Relaxed structures from a DFT study of these cases:
- a 2-atom Ag cluster on monolayer WS2
- a single Ag adatom on monolayer WS2
- a 3-atom Ag cluster on monolayer WS2
- a 4-atom Ag cluster on monolayer WS2
- a 5-atom Ag cluster on monolayer WS2
- a 6-atom Ag cluster on monolayer WS2

They can include metastable forms and reference structures, such as a clean host or a free molecule. Learned potentials proposed many of the starting structures, and made any amorphous part.

A clean slab (32 S and 16 W atoms), relaxed in r2SCAN+rVV10:
48
Lattice="12.6804 0 0 6.3402 10.9816 0 0 0 21.6" pbc="T T F"
S 1.585 0.915 2
S 4.755 0.915 2
S 7.925 0.915 2
S 11.095 0.915 2
S 3.17 3.66 2
S 6.34 3.66 2
S 9.51 3.66 2
S 12.68 3.66 2
S 4.755 6.406 2
S 7.925 6.406 2
S 11.095 6.406 2
S 14.265 6.406 2
S 6.34 9.151 2
S 9.51 9.151 2
S 12.68 9.151 2
S 15.851 9.151 2
W 0 0 3.562
W 3.17 0 3.562
W 6.34 0 3.562
W 9.51 0 3.562
W 1.585 2.745 3.562
W 4.755 2.745 3.562
W 7.925 2.745 3.562
W 11.095 2.745 3.562
W 3.17 5.491 3.562
W 6.34 5.491 3.562
W 9.51 5.491 3.562
W 12.68 5.491 3.562
W 4.755 8.236 3.562
W 7.925 8.236 3.562
W 11.095 8.236 3.562
W 14.265 8.236 3.562
S 1.585 0.915 5.125
S 4.755 0.915 5.125
S 7.925 0.915 5.125
S 11.095 0.915 5.125
S 3.17 3.66 5.125
S 6.34 3.66 5.125
S 9.51 3.66 5.125
S 12.68 3.66 5.125
S 4.755 6.406 5.125
S 7.925 6.406 5.125
S 11.095 6.406 5.125
S 14.265 6.406 5.125
S 6.34 9.151 5.125
S 9.51 9.151 5.125
S 12.68 9.151 5.125
S 15.851 9.151 5.125

A slab (1 Ag, 32 S and 16 W atoms, net moment 1 μB), relaxed in r2SCAN+rVV10:
49
Lattice="12.6804 0 0 6.3402 10.9816 0 0 0 21.6" pbc="T T F"
S 1.585 0.915 2.004
S 4.758 0.914 2.004
S 7.926 0.91 2.002
S 11.093 0.914 2.004
S 3.171 3.661 2.003
S 6.34 3.66 1.996
S 9.511 3.66 1.997
S 12.68 3.661 2.004
S 4.755 6.406 1.996
S 7.926 6.406 1.995
S 11.096 6.407 1.997
S 14.266 6.409 2.004
S 6.34 9.152 1.997
S 9.511 9.152 1.996
S 12.686 9.154 2.002
S 15.847 9.155 2.002
W 1.585 2.745 3.565
W 4.757 2.746 3.563
W 7.924 2.748 3.554
W 11.092 2.745 3.563
W 3.171 5.492 3.563
W 6.34 5.491 3.557
W 9.509 5.491 3.557
W 12.677 5.493 3.563
W 4.756 8.234 3.554
W 7.925 8.235 3.557
W 11.093 8.235 3.554
W 14.265 8.239 3.569
W 6.338 10.979 3.564
W 9.51 10.978 3.563
W 12.683 10.98 3.569
W 15.847 10.98 3.57
S 1.585 0.913 5.124
S 4.753 0.917 5.129
S 7.925 0.912 5.135
S 11.098 0.917 5.129
S 3.172 3.662 5.124
S 6.342 3.665 5.122
S 9.507 3.664 5.121
S 12.679 3.662 5.124
S 4.76 6.405 5.122
S 7.925 6.406 5.118
S 11.091 6.407 5.122
S 14.266 6.403 5.129
S 6.342 9.147 5.121
S 9.509 9.147 5.122
S 12.685 9.154 5.135
S 15.848 9.153 5.135
Ag 14.27 10.069 7.218

A slab (1 Ag, 32 S and 16 W atoms, net moment 1 μB), relaxed in r2SCAN+rVV10:
49
Lattice="12.6804 0 0 6.3402 10.9816 0 0 0 21.6" pbc="T T F"
S 1.582 0.917 2
S 4.755 0.915 1.996
S 7.926 0.915 1.996
S 11.098 0.917 2
S 3.168 3.66 2.002
S 6.34 3.661 2.002
S 9.512 3.659 2.002
S 12.68 3.657 2
S 4.755 6.406 2.002
S 7.925 6.406 2.002
S 11.096 6.406 1.996
S 14.265 6.406 1.996
S 6.34 9.154 2.002
S 9.511 9.152 1.996
S 12.68 9.151 1.996
S 15.85 9.152 1.996
W 0 0.002 3.567
W 6.34 -0.001 3.558
W 1.583 2.745 3.567
W 4.754 2.743 3.563
W 7.926 2.743 3.563
W 11.097 2.744 3.567
W 6.34 5.491 3.565
W 9.513 5.491 3.563
W 12.68 5.494 3.555
W 15.848 5.491 3.563
W 7.927 8.238 3.563
W 11.096 8.236 3.558
W 14.265 8.236 3.558
W 17.434 8.238 3.563
W 9.513 10.98 3.555
W 15.848 10.98 3.556
S 1.582 0.917 5.134
S 4.757 0.912 5.124
S 7.923 0.912 5.124
S 11.099 0.917 5.134
S 3.172 3.662 5.13
S 6.34 3.658 5.125
S 9.508 3.662 5.129
S 12.68 3.657 5.134
S 4.753 6.407 5.125
S 7.928 6.407 5.125
S 11.097 6.409 5.124
S 14.264 6.409 5.124
S 6.34 9.149 5.129
S 9.514 9.151 5.124
S 12.681 9.151 5.12
S 15.847 9.151 5.124
Ag 12.681 1.831 7.208

A slab (1 Ag, 32 S and 16 W atoms, net moment 1 μB), relaxed in r2SCAN+rVV10:
49
Lattice="12.6804 0 0 6.3402 10.9816 0 0 0 21.6" pbc="T T F"
S 1.589 0.917 1.999
S 4.752 0.917 1.999
S 7.925 0.915 1.995
S 11.095 0.915 1.995
S 3.17 3.656 1.999
S 6.338 3.659 2.002
S 9.51 3.66 2.002
S 12.682 3.659 2.002
S 4.755 6.406 1.995
S 7.925 6.406 2.002
S 11.096 6.406 2.002
S 14.265 6.406 1.995
S 6.34 9.151 1.995
S 9.51 9.154 2.002
S 12.681 9.151 1.995
S 15.851 9.151 1.996
W 3.17 0.003 3.568
W 6.342 -0.001 3.554
W 9.51 0 3.558
W 1.588 2.744 3.568
W 4.753 2.744 3.568
W 7.925 2.743 3.563
W 11.096 2.743 3.563
W 3.17 5.493 3.554
W 6.338 5.491 3.563
W 9.511 5.491 3.565
W 12.683 5.492 3.563
W 4.755 8.236 3.559
W 7.923 8.238 3.563
W 11.098 8.238 3.563
W 14.266 8.236 3.558
W 19.019 10.98 3.554
S 1.588 0.917 5.136
S 4.752 0.917 5.136
S 7.927 0.912 5.124
S 11.094 0.912 5.123
S 3.17 3.657 5.136
S 6.342 3.662 5.13
S 9.51 3.658 5.125
S 12.678 3.662 5.13
S 4.753 6.408 5.124
S 7.923 6.407 5.125
S 11.097 6.407 5.125
S 14.268 6.408 5.124
S 9.511 9.149 5.13
S 6.337 9.152 5.124
S 12.684 9.152 5.124
S 15.85 9.151 5.12
Ag 3.175 1.832 7.225

A clean slab (32 S and 16 W atoms), relaxed in PBEsol:
48
Lattice="12.5852 0 0 6.2926 10.8991 0 0 0 21.4378" pbc="T T F"
S 1.573 0.908 1.969
S 4.719 0.908 1.969
S 7.866 0.908 1.969
S 11.012 0.908 1.969
S 3.146 3.633 1.969
S 6.293 3.633 1.969
S 9.439 3.633 1.969
S 12.585 3.633 1.969
S 4.72 6.358 1.969
S 7.866 6.358 1.969
S 11.012 6.358 1.969
S 14.158 6.358 1.969
S 6.293 9.083 1.969
S 9.439 9.083 1.969
S 12.585 9.083 1.969
S 15.732 9.083 1.969
W 0 0 3.536
W 3.146 0 3.536
W 6.293 0 3.536
W 9.439 0 3.536
W 1.573 2.725 3.536
W 4.72 2.725 3.536
W 7.866 2.725 3.536
W 11.012 2.725 3.536
W 3.146 5.449 3.536
W 6.293 5.449 3.536
W 9.439 5.449 3.536
W 12.585 5.449 3.536
W 4.719 8.174 3.536
W 7.866 8.174 3.536
W 11.012 8.174 3.536
W 14.158 8.174 3.536
S 1.573 0.908 5.102
S 4.719 0.908 5.102
S 7.866 0.908 5.102
S 11.012 0.908 5.102
S 3.146 3.633 5.102
S 6.293 3.633 5.102
S 9.439 3.633 5.102
S 12.585 3.633 5.102
S 4.72 6.358 5.102
S 7.866 6.358 5.102
S 11.012 6.358 5.102
S 14.158 6.358 5.102
S 6.293 9.083 5.102
S 9.439 9.083 5.102
S 12.585 9.083 5.102
S 15.732 9.083 5.102

A slab (1 Ag, 32 S and 16 W atoms, net moment 1 μB), relaxed in PBEsol:
49
Lattice="12.5852 0 0 6.2926 10.8991 0 0 0 21.4378" pbc="T T F"
S 1.577 0.91 1.97
S 4.716 0.91 1.97
S 7.865 0.908 1.965
S 11.013 0.908 1.965
S 3.146 3.629 1.97
S 6.29 3.631 1.971
S 9.439 3.632 1.97
S 12.588 3.631 1.971
S 4.719 6.357 1.965
S 7.865 6.358 1.97
S 11.013 6.358 1.97
S 14.159 6.357 1.965
S 6.293 9.083 1.965
S 9.439 9.086 1.971
S 12.585 9.083 1.965
S 15.732 9.083 1.964
W -0.002 -0.001 3.529
W 3.146 0.003 3.542
W 6.294 -0.001 3.528
W 9.439 -0.001 3.531
W 1.576 2.723 3.542
W 4.716 2.723 3.542
W 7.864 2.722 3.536
W 11.013 2.722 3.536
W 6.29 5.45 3.536
W 9.439 5.449 3.536
W 12.588 5.45 3.536
W 3.146 5.451 3.529
W 4.719 8.175 3.531
W 7.864 8.177 3.536
W 11.014 8.177 3.536
W 14.159 8.175 3.531
S 1.58 0.912 5.117
S 4.712 0.912 5.117
S 7.867 0.905 5.1
S 11.01 0.905 5.101
S 3.146 3.625 5.117
S 6.296 3.635 5.106
S 9.439 3.631 5.101
S 12.582 3.635 5.106
S 4.717 6.361 5.1
S 7.864 6.359 5.101
S 11.014 6.359 5.101
S 14.16 6.361 5.101
S 6.289 9.083 5.101
S 9.439 9.079 5.106
S 12.589 9.083 5.101
S 15.732 9.083 5.096
Ag 3.149 1.817 7.136

A clean slab (32 S and 16 W atoms), relaxed in rev-vdW-DF2:
48
Lattice="12.6932 0 0 6.3466 10.9926 0 0 0 21.6218" pbc="T T F"
S 1.587 0.916 1.991
S 4.76 0.916 1.991
S 7.933 0.916 1.991
S 11.107 0.916 1.991
S 3.173 3.664 1.991
S 6.347 3.664 1.991
S 9.52 3.664 1.991
S 12.693 3.664 1.991
S 4.76 6.412 1.991
S 7.933 6.412 1.991
S 11.107 6.412 1.991
S 14.28 6.412 1.991
S 6.347 9.161 1.991
S 9.52 9.161 1.991
S 12.693 9.161 1.991
S 15.867 9.161 1.991
W 0 0 3.566
W 3.173 0 3.566
W 6.347 0 3.566
W 9.52 0 3.566
W 1.587 2.748 3.566
W 4.76 2.748 3.566
W 7.933 2.748 3.566
W 11.107 2.748 3.566
W 3.173 5.496 3.566
W 6.347 5.496 3.566
W 9.52 5.496 3.566
W 12.693 5.496 3.566
W 4.76 8.245 3.566
W 7.933 8.245 3.566
W 11.107 8.245 3.566
W 14.28 8.245 3.566
S 1.587 0.916 5.141
S 4.76 0.916 5.141
S 7.933 0.916 5.141
S 11.107 0.916 5.141
S 3.173 3.664 5.141
S 6.347 3.664 5.141
S 9.52 3.664 5.141
S 12.693 3.664 5.141
S 4.76 6.412 5.141
S 7.933 6.412 5.141
S 11.107 6.412 5.141
S 14.28 6.412 5.141
S 6.347 9.161 5.141
S 9.52 9.161 5.141
S 12.693 9.161 5.141
S 15.867 9.161 5.141

A slab (1 Ag, 32 S and 16 W atoms, net moment 1 μB), relaxed in rev-vdW-DF2:
49
Lattice="12.6932 0 0 6.3466 10.9926 0 0 0 21.6218" pbc="T T F"
S 1.589 0.918 1.989
S 4.757 0.918 1.989
S 7.934 0.916 1.987
S 11.106 0.916 1.987
S 3.173 3.661 1.989
S 6.345 3.664 1.994
S 9.52 3.664 1.993
S 12.695 3.663 1.994
S 4.761 6.412 1.987
S 7.933 6.412 1.994
S 11.107 6.413 1.994
S 14.28 6.412 1.987
S 6.347 9.161 1.987
S 9.52 9.162 1.994
S 12.693 9.16 1.987
S 15.866 9.161 1.986
W 3.173 0.004 3.571
W 6.349 -0.001 3.557
W 9.52 0 3.562
W 1.59 2.746 3.571
W 4.756 2.746 3.571
W 7.932 2.745 3.567
W 11.107 2.745 3.567
W 3.173 5.498 3.558
W 6.344 5.497 3.568
W 9.52 5.496 3.568
W 12.696 5.497 3.567
W 4.76 8.245 3.561
W 7.931 8.247 3.567
W 11.108 8.247 3.568
W 14.28 8.245 3.562
W 19.038 10.991 3.558
S 1.593 0.919 5.149
S 4.754 0.919 5.149
S 7.934 0.912 5.14
S 11.106 0.913 5.14
S 3.173 3.657 5.15
S 6.347 3.664 5.146
S 9.52 3.663 5.142
S 12.692 3.665 5.146
S 4.757 6.416 5.14
S 7.932 6.413 5.142
S 11.108 6.413 5.142
S 14.283 6.415 5.14
S 6.343 9.161 5.14
S 9.52 9.16 5.146
S 12.697 9.162 5.14
S 15.867 9.16 5.136
Ag 3.174 1.833 7.304

A slab (2 Ag, 32 S and 16 W atoms), relaxed in r2SCAN+rVV10:
50
Lattice="12.6804 0 0 6.3402 10.9816 0 0 0 21.6" pbc="T T F"
S 1.584 0.92 2.008
S 4.756 0.909 2
S 7.925 0.913 2.002
S 11.095 0.921 2.011
S 3.17 3.653 1.997
S 6.342 3.655 1.991
S 9.515 3.654 1.997
S 12.682 3.667 2.019
S 4.756 6.408 1.989
S 7.926 6.408 1.988
S 11.102 6.408 1.993
S 14.26 6.408 1.994
S 12.682 9.149 2.012
S 6.34 9.157 2.002
S 9.514 9.154 2.003
S 15.847 9.154 2.005
W 3.171 5.486 3.543
W 6.339 5.488 3.549
W 9.508 5.488 3.543
W 3.17 0.001 3.565
W 6.339 0.003 3.563
W 9.506 0.001 3.568
W 12.679 0.002 3.568
W 1.59 2.747 3.571
W 4.759 2.742 3.555
W 7.923 2.744 3.557
W 11.091 2.749 3.572
W 12.679 5.501 3.573
W 7.924 8.234 3.558
W 11.091 8.231 3.566
W 14.267 8.23 3.568
W 17.433 8.234 3.559
S 1.587 0.914 5.131
S 4.755 0.92 5.127
S 7.923 0.921 5.127
S 11.094 0.915 5.131
S 3.183 3.662 5.122
S 6.341 3.662 5.115
S 9.501 3.666 5.124
S 4.757 6.4 5.112
S 7.925 6.401 5.113
S 11.08 6.406 5.117
S 14.282 6.404 5.118
S 6.341 9.147 5.121
S 12.679 9.144 5.141
S 9.504 9.152 5.128
S 15.855 9.15 5.129
S 12.683 3.668 5.151
Ag 12.68 7.596 7.5
Ag 12.674 5.019 7.557

A slab (2 Ag, 32 S and 16 W atoms), relaxed in r2SCAN+rVV10:
50
Lattice="12.6804 0 0 6.3402 10.9816 0 0 0 21.6" pbc="T T F"
S 1.587 0.915 1.986
S 4.761 0.912 2
S 7.93 0.914 2.009
S 11.087 0.918 1.995
S 3.171 3.659 1.986
S 6.345 3.662 2.001
S 9.508 3.665 2.002
S 12.675 3.663 1.993
S 4.759 6.41 1.99
S 7.924 6.407 2.009
S 11.091 6.406 2.002
S 14.258 6.412 1.995
S 6.338 9.146 1.99
S 9.512 9.147 2.001
S 12.684 9.148 2.008
S 15.856 9.148 2.016
W 12.679 0.004 3.542
W 14.264 2.746 3.55
W 15.846 5.49 3.542
W 3.169 0 3.558
W 9.516 0.002 3.571
W 4.754 2.746 3.558
W 7.928 2.747 3.568
W 11.095 2.748 3.56
W 6.333 5.491 3.565
W 9.512 5.49 3.567
W 12.677 5.49 3.559
W 4.765 8.23 3.571
W 7.922 8.242 3.565
W 11.095 8.233 3.568
W 14.267 8.23 3.571
W 12.683 10.98 3.568
S 1.581 0.918 5.114
S 4.751 0.918 5.122
S 7.926 0.916 5.132
S 11.105 0.92 5.125
S 3.166 3.662 5.114
S 6.336 3.658 5.129
S 9.515 3.66 5.13
S 12.683 3.659 5.118
S 4.747 6.392 5.118
S 7.914 6.412 5.144
S 11.098 6.402 5.13
S 14.266 6.395 5.125
S 6.348 9.166 5.118
S 9.51 9.156 5.128
S 12.68 9.15 5.132
S 15.859 9.146 5.151
Ag 6.538 7.205 7.45
Ag 16.982 8.498 7.524

A slab (2 Ag, 32 S and 16 W atoms), relaxed in r2SCAN+rVV10:
50
Lattice="12.6804 0 0 6.3402 10.9816 0 0 0 21.6" pbc="T T F"
S 1.587 0.911 2.002
S 4.753 0.911 2.002
S 7.924 0.92 2.009
S 11.096 0.92 2.009
S 3.17 3.655 1.993
S 6.342 3.652 1.995
S 9.51 3.666 2.015
S 12.679 3.651 1.995
S 4.754 6.408 1.986
S 7.931 6.407 1.989
S 11.09 6.407 1.99
S 14.266 6.408 1.987
S 9.51 9.149 2.01
S 6.343 9.154 2.001
S 12.677 9.155 2.002
S 15.85 9.157 2
W 3.17 5.489 3.55
W 6.338 5.488 3.542
W 12.683 5.487 3.542
W 0.003 0.001 3.568
W 3.17 0.003 3.566
W 6.338 0.002 3.569
W 9.51 0.003 3.569
W 1.587 2.743 3.56
W 4.753 2.744 3.559
W 7.921 2.749 3.571
W 11.1 2.75 3.571
W 9.51 5.502 3.569
W 4.756 8.235 3.558
W 7.922 8.23 3.565
W 11.099 8.23 3.565
W 14.265 8.235 3.558
S 1.587 0.919 5.13
S 4.753 0.919 5.13
S 7.924 0.915 5.132
S 11.097 0.915 5.132
S 3.17 3.663 5.118
S 6.331 3.666 5.125
S 12.689 3.666 5.125
S 4.754 6.401 5.114
S 7.91 6.404 5.118
S 11.111 6.405 5.118
S 14.266 6.401 5.114
S 6.336 9.148 5.129
S 9.511 9.139 5.144
S 12.685 9.148 5.129
S 15.851 9.146 5.122
S 9.51 3.671 5.151
Ag 9.509 7.565 7.439
Ag 9.526 4.981 7.516

A slab (2 Ag, 32 S and 16 W atoms), relaxed in r2SCAN+rVV10:
50
Lattice="12.6804 0 0 6.3402 10.9816 0 0 0 21.6" pbc="T T F"
S 1.586 0.914 1.999
S 4.755 0.915 1.999
S 7.925 0.914 1.998
S 11.095 0.913 1.998
S 3.171 3.66 1.999
S 6.339 3.662 1.999
S 9.509 3.663 1.997
S 12.68 3.66 2.002
S 4.756 6.405 2.003
S 7.927 6.405 2.004
S 11.092 6.406 1.997
S 14.267 6.407 1.998
S 6.341 9.151 2.003
S 9.509 9.152 1.999
S 12.681 9.152 1.998
S 15.851 9.151 2.001
W 0.001 0.002 3.564
W 3.171 0 3.562
W 6.341 0 3.561
W 9.51 0.001 3.563
W 1.592 2.741 3.56
W 4.756 2.745 3.562
W 7.925 2.745 3.558
W 11.088 2.743 3.559
W 3.169 5.49 3.564
W 6.341 5.49 3.565
W 9.513 5.49 3.568
W 12.679 5.499 3.559
W 4.755 8.236 3.564
W 7.927 8.236 3.565
W 11.095 8.237 3.558
W 14.265 8.237 3.563
S 1.587 0.913 5.127
S 4.756 0.914 5.124
S 7.924 0.916 5.125
S 11.094 0.916 5.127
S 3.173 3.66 5.127
S 6.341 3.658 5.126
S 9.51 3.659 5.129
S 12.676 3.663 5.112
S 4.755 6.405 5.126
S 7.926 6.406 5.13
S 11.097 6.408 5.128
S 14.264 6.407 5.127
S 6.341 9.152 5.126
S 9.513 9.151 5.126
S 12.679 9.152 5.124
S 15.849 9.152 5.125
Ag 11.695 4.24 7.354
Ag 10.506 4.947 9.482

A slab (2 Ag, 32 S and 16 W atoms), relaxed in r2SCAN+rVV10:
50
Lattice="12.6804 0 0 6.3402 10.9816 0 0 0 21.6" pbc="T T F"
S 1.586 0.915 2.001
S 4.755 0.915 2.003
S 7.924 0.916 1.999
S 11.096 0.915 1.998
S 3.17 3.658 1.999
S 6.342 3.659 1.999
S 9.51 3.66 2
S 12.68 3.659 1.998
S 4.756 6.405 2.003
S 7.927 6.405 1.999
S 11.094 6.407 1.999
S 14.264 6.408 1.996
S 6.342 9.153 1.999
S 9.511 9.152 2.003
S 12.681 9.151 2.003
S 15.848 9.152 1.996
W -0.001 0 3.563
W 3.17 0 3.565
W 6.341 0 3.565
W 9.51 0.001 3.558
W 1.584 2.746 3.563
W 4.755 2.747 3.564
W 7.926 2.744 3.563
W 11.095 2.745 3.561
W 6.347 5.487 3.56
W 9.511 5.49 3.562
W 12.679 5.49 3.558
W 15.843 5.489 3.559
W 7.924 8.235 3.564
W 11.096 8.235 3.564
W 14.268 8.235 3.566
W 17.434 8.244 3.558
S 1.584 0.916 5.126
S 4.756 0.916 5.127
S 7.928 0.914 5.126
S 11.094 0.915 5.125
S 3.169 3.662 5.128
S 6.342 3.659 5.127
S 9.512 3.66 5.124
S 12.679 3.662 5.124
S 4.751 6.409 5.112
S 7.928 6.405 5.127
S 11.097 6.404 5.125
S 14.264 6.404 5.127
S 6.339 9.152 5.128
S 9.51 9.15 5.127
S 12.682 9.15 5.129
S 15.851 9.153 5.127
Ag 16.534 6.912 7.391
Ag 15.245 7.635 9.455

A slab (2 Ag, 32 S and 16 W atoms), relaxed in PBEsol:
50
Lattice="12.5852 0 0 6.2926 10.8991 0 0 0 21.4378" pbc="T T F"
S 1.575 0.908 1.952
S 4.726 0.904 1.966
S 7.872 0.905 1.978
S 11.001 0.91 1.964
S 3.148 3.632 1.952
S 6.298 3.635 1.969
S 9.436 3.639 1.97
S 12.58 3.636 1.959
S 4.724 6.364 1.962
S 7.864 6.359 1.98
S 11.006 6.358 1.97
S 14.151 6.366 1.964
S 6.29 9.075 1.962
S 9.44 9.077 1.969
S 12.591 9.078 1.978
S 15.738 9.079 1.989
W 3.145 0 3.528
W 9.445 0.002 3.548
W 12.584 0.005 3.514
W 4.719 2.726 3.528
W 7.868 2.726 3.54
W 11.011 2.728 3.531
W 14.157 2.725 3.519
W 6.286 5.449 3.539
W 9.44 5.449 3.541
W 12.582 5.448 3.531
W 15.726 5.449 3.514
W 4.73 8.168 3.549
W 7.863 8.18 3.539
W 11.012 8.171 3.54
W 14.159 8.168 3.548
W 12.588 10.898 3.541
S 1.57 0.912 5.088
S 4.715 0.911 5.097
S 7.865 0.911 5.11
S 11.024 0.916 5.102
S 3.141 3.634 5.088
S 6.287 3.629 5.104
S 9.444 3.632 5.107
S 12.588 3.631 5.093
S 4.71 6.342 5.1
S 14.157 6.344 5.102
S 7.852 6.366 5.125
S 11.016 6.354 5.107
S 6.302 9.098 5.1
S 9.44 9.089 5.104
S 12.583 9.082 5.11
S 15.74 9.078 5.134
Ag 6.496 7.15 7.336
Ag 16.847 8.437 7.413

A slab (2 Ag, 32 S and 16 W atoms), relaxed in rev-vdW-DF2:
50
Lattice="12.6932 0 0 6.3466 10.9926 0 0 0 21.6218" pbc="T T F"
S 1.589 0.916 1.978
S 4.765 0.913 1.991
S 7.938 0.914 1.999
S 11.098 0.919 1.987
S 3.174 3.662 1.978
S 6.351 3.664 1.992
S 9.517 3.668 1.993
S 12.688 3.667 1.984
S 4.764 6.417 1.982
S 7.931 6.413 1.998
S 11.102 6.413 1.993
S 14.273 6.418 1.987
S 6.345 9.155 1.982
S 9.522 9.157 1.992
S 12.697 9.158 1.999
S 15.872 9.157 2.006
W 12.692 0.003 3.547
W 15.863 5.496 3.547
W 3.172 0 3.561
W 9.525 0.001 3.575
W 4.759 2.749 3.561
W 7.935 2.749 3.571
W 14.279 2.749 3.554
W 11.106 2.751 3.563
W 6.341 5.496 3.568
W 9.52 5.496 3.569
W 12.69 5.495 3.563
W 4.769 8.239 3.576
W 7.93 8.249 3.568
W 11.107 8.242 3.571
W 14.282 8.239 3.575
W 12.695 10.991 3.572
S 1.583 0.919 5.131
S 4.756 0.918 5.138
S 7.934 0.917 5.148
S 11.116 0.921 5.141
S 3.169 3.666 5.131
S 6.342 3.662 5.144
S 9.523 3.665 5.146
S 12.695 3.663 5.135
S 4.753 6.399 5.133
S 11.108 6.409 5.146
S 14.28 6.402 5.141
S 6.355 9.174 5.133
S 9.52 9.166 5.144
S 12.693 9.159 5.148
S 7.922 6.419 5.158
S 15.875 9.156 5.165
Ag 6.479 7.25 7.58
Ag 16.926 8.552 7.686

A slab (2 Ag, 32 S and 16 W atoms), relaxed in PBEsol:
50
Lattice="12.5852 0 0 6.2926 10.8991 0 0 0 21.4378" pbc="T T F"
S 1.574 0.91 1.97
S 4.719 0.909 1.967
S 7.866 0.908 1.965
S 11.012 0.907 1.967
S 3.146 3.632 1.97
S 6.292 3.634 1.967
S 9.438 3.636 1.966
S 12.586 3.633 1.975
S 4.72 6.357 1.97
S 7.868 6.356 1.972
S 11.009 6.357 1.966
S 14.16 6.359 1.967
S 6.294 9.083 1.97
S 9.438 9.083 1.967
S 12.585 9.082 1.965
S 15.732 9.082 1.968
W 0 0.001 3.537
W 3.147 -0.001 3.535
W 6.293 0 3.532
W 9.438 0 3.534
W 1.578 2.722 3.54
W 4.72 2.725 3.535
W 7.865 2.725 3.531
W 11.005 2.723 3.534
W 3.145 5.449 3.537
W 6.293 5.448 3.537
W 9.442 5.448 3.542
W 12.583 5.457 3.534
W 4.719 8.175 3.536
W 7.867 8.174 3.537
W 11.012 8.175 3.531
W 14.158 8.175 3.534
S 1.575 0.904 5.105
S 4.721 0.907 5.101
S 7.864 0.908 5.1
S 11.01 0.907 5.104
S 3.151 3.633 5.105
S 6.294 3.631 5.102
S 9.441 3.632 5.109
S 12.573 3.64 5.099
S 4.72 6.358 5.102
S 7.865 6.358 5.106
S 11.014 6.357 5.109
S 14.158 6.361 5.104
S 6.293 9.083 5.102
S 9.441 9.082 5.102
S 12.585 9.084 5.1
S 15.73 9.083 5.101
Ag 11.635 4.19 7.3
Ag 10.598 4.804 9.534

A slab (2 Ag, 32 S and 16 W atoms), relaxed in rev-vdW-DF2:
50
Lattice="12.6932 0 0 6.3466 10.9926 0 0 0 21.6218" pbc="T T F"
S 1.588 0.915 1.99
S 4.76 0.916 1.99
S 7.933 0.915 1.989
S 11.106 0.914 1.99
S 3.175 3.664 1.99
S 6.346 3.665 1.99
S 9.518 3.667 1.987
S 12.694 3.664 1.993
S 4.761 6.412 1.994
S 7.935 6.412 1.995
S 11.104 6.413 1.987
S 14.281 6.414 1.99
S 6.347 9.16 1.994
S 9.518 9.161 1.99
S 12.694 9.161 1.989
S 15.867 9.16 1.992
W 0 0.001 3.567
W 3.174 -0.001 3.565
W 6.347 0 3.564
W 9.519 0 3.567
W 1.593 2.744 3.564
W 4.761 2.748 3.565
W 7.932 2.748 3.561
W 11.1 2.747 3.563
W 3.172 5.495 3.567
W 6.347 5.495 3.569
W 9.523 5.495 3.571
W 12.691 5.503 3.563
W 4.76 8.245 3.569
W 7.935 8.244 3.569
W 11.106 8.245 3.561
W 14.279 8.245 3.567
S 1.589 0.915 5.143
S 4.761 0.915 5.14
S 7.932 0.916 5.141
S 11.105 0.916 5.144
S 3.175 3.663 5.143
S 6.347 3.662 5.142
S 9.52 3.661 5.142
S 12.687 3.668 5.13
S 4.759 6.412 5.143
S 7.934 6.412 5.146
S 11.109 6.414 5.142
S 14.279 6.413 5.144
S 6.347 9.162 5.143
S 9.522 9.161 5.142
S 12.692 9.161 5.141
S 15.865 9.161 5.143
Ag 11.816 4.179 7.451
Ag 10.642 4.875 9.631

A slab (3 Ag, 32 S and 16 W atoms, net moment 1 μB), relaxed in r2SCAN+rVV10:
51
Lattice="12.6804 0 0 6.3402 10.9816 0 0 0 21.6" pbc="T T F"
S 1.586 0.914 2.004
S 4.756 0.914 2.001
S 7.925 0.915 2.004
S 11.097 0.912 2.001
S 3.172 3.662 2.002
S 6.34 3.662 2.003
S 9.495 3.656 1.99
S 12.695 3.654 1.992
S 4.755 6.405 2.006
S 7.923 6.407 1.998
S 11.095 6.409 1.992
S 14.27 6.406 1.998
S 6.338 9.155 2.002
S 9.51 9.152 1.999
S 12.683 9.152 2
S 15.852 9.154 2.003
W 11.092 2.76 3.541
W 0.003 -0.001 3.568
W 6.337 -0.001 3.564
W 9.507 0.001 3.566
W 1.597 2.743 3.567
W 4.754 2.743 3.563
W 7.915 2.744 3.568
W 6.342 5.49 3.567
W 9.506 5.484 3.552
W 12.683 5.485 3.551
W 15.848 5.489 3.568
W 4.755 8.236 3.566
W 7.924 8.238 3.561
W 11.094 8.241 3.558
W 14.265 8.235 3.562
W 9.512 10.978 3.564
S 1.589 0.909 5.13
S 4.756 0.915 5.129
S 7.922 0.909 5.129
S 11.096 0.93 5.115
S 3.176 3.661 5.133
S 6.337 3.663 5.132
S 9.498 3.667 5.122
S 12.691 3.665 5.117
S 4.756 6.407 5.129
S 7.932 6.403 5.128
S 11.095 6.411 5.12
S 14.258 6.401 5.128
S 6.34 9.149 5.129
S 9.51 9.149 5.124
S 12.681 9.15 5.124
S 15.851 9.15 5.127
Ag 12.438 4.442 7.471
Ag 9.686 4.538 7.458
Ag 11.079 5.166 9.591

A slab (3 Ag, 32 S and 16 W atoms, net moment 1 μB), relaxed in r2SCAN+rVV10:
51
Lattice="12.6804 0 0 6.3402 10.9816 0 0 0 21.6" pbc="T T F"
S 1.583 0.914 2.002
S 4.756 0.914 1.998
S 7.932 0.918 2.003
S 11.096 0.915 2.007
S 3.176 3.649 1.987
S 6.343 3.661 1.996
S 9.511 3.661 2.007
S 12.677 3.66 2.004
S 4.763 6.41 1.994
S 7.926 6.404 2.003
S 11.094 6.404 2.002
S 14.257 6.415 1.988
S 6.34 9.153 2.003
S 9.511 9.152 2.005
S 12.68 9.153 1.998
S 15.852 9.155 1.996
W 15.848 5.489 3.538
W 3.171 0.002 3.565
W 6.343 0.001 3.561
W 1.586 2.744 3.56
W 4.764 2.742 3.558
W 7.921 2.745 3.565
W 11.092 2.743 3.57
W 6.339 5.483 3.563
W 9.508 5.491 3.567
W 12.679 5.492 3.562
W 7.922 8.235 3.564
W 11.098 8.236 3.564
W 14.267 8.245 3.558
W 17.429 8.239 3.561
W 6.339 10.979 3.567
W 15.848 10.978 3.567
S 1.586 0.916 5.128
S 4.758 0.916 5.129
S 7.924 0.915 5.129
S 11.096 0.912 5.129
S 3.183 3.657 5.107
S 6.336 3.662 5.135
S 9.507 3.662 5.129
S 12.682 3.66 5.13
S 4.747 6.401 5.12
S 7.923 6.406 5.127
S 11.096 6.408 5.128
S 14.269 6.419 5.107
S 6.338 9.149 5.126
S 15.85 9.146 5.134
S 9.511 9.151 5.125
S 12.682 9.153 5.129
Ag 3.623 4.149 7.502
Ag 14.889 6.514 7.506
Ag 3.353 5.59 9.674
